Relaxed point defects in MgCd2Te3 (Cc)

Each is one defect in a periodic cell, named by the atoms that it adds and removes. Nearby atoms may have rearranged, and its site needn't be the most stable one. Unless it was free, the lattice is the bulk crystal's, which may come from another functional.

One interstitial Ag atom (AgCd16Mg8Te24), relaxed in r2SCAN+rVV10 with the lattice free:
49
Lattice="6.6471 -6.9207 -7.5517 13.2958 0.0133 -15.1141 15.8946 -13.8526 -0.0361" pbc="T T T"
Te 26.545 -12.674 -21.774
Cd 26.543 -12.69 -18.943
Cd 22.546 -10.423 -18.908
Mg 18.612 -8.067 -18.935
Te 29.233 -17.266 -18.073
Te 25.198 -15.001 -18.016
Te 21.243 -8.076 -18.018
Te 17.287 -5.814 -17.944
Cd 29.278 -17.126 -15.256
Cd 25.205 -14.999 -15.19
Mg 21.233 -12.696 -15.167
Cd 25.205 -10.426 -15.201
Cd 21.18 -8.078 -15.19
Mg 17.269 -5.794 -15.153
Te 27.908 -19.471 -14.292
Te 27.866 -14.925 -14.209
Te 23.859 -12.7 -14.228
Te 19.94 -10.423 -14.216
Te 15.944 -8.05 -14.175
Te 16 -3.513 -14.184
Cd 23.872 -17.3 -11.397
Mg 19.893 -14.994 -11.367
Cd 23.872 -12.714 -11.393
Cd 19.889 -10.396 -11.386
Mg 15.92 -8.074 -11.387
Cd 11.934 -5.766 -11.376
Te 22.517 -15.01 -10.433
Te 18.591 -12.719 -10.415
Te 14.608 -10.343 -10.43
Te 14.593 -5.825 -10.404
Te 10.652 -3.427 -10.439
Te 10.583 -8.094 -10.316
Mg 22.617 -19.715 -7.689
Cd 22.522 -15.003 -7.605
Mg 18.595 -12.657 -7.635
Cd 14.594 -10.384 -7.599
Cd 10.626 -3.435 -7.607
Cd 10.655 -8.088 -7.417
Te 21.266 -17.457 -6.698
Te 17.278 -14.964 -6.682
Te 17.27 -10.409 -6.675
Te 13.338 -8.048 -6.599
Te 9.302 -5.745 -6.639
Ag 20.074 -14.984 -5.703
Mg 17.225 -14.994 -3.872
Cd 9.27 -5.752 -3.805
Cd 5.288 -3.506 -3.781
Te 15.931 -12.727 -2.911
Te 11.943 -10.368 -2.902
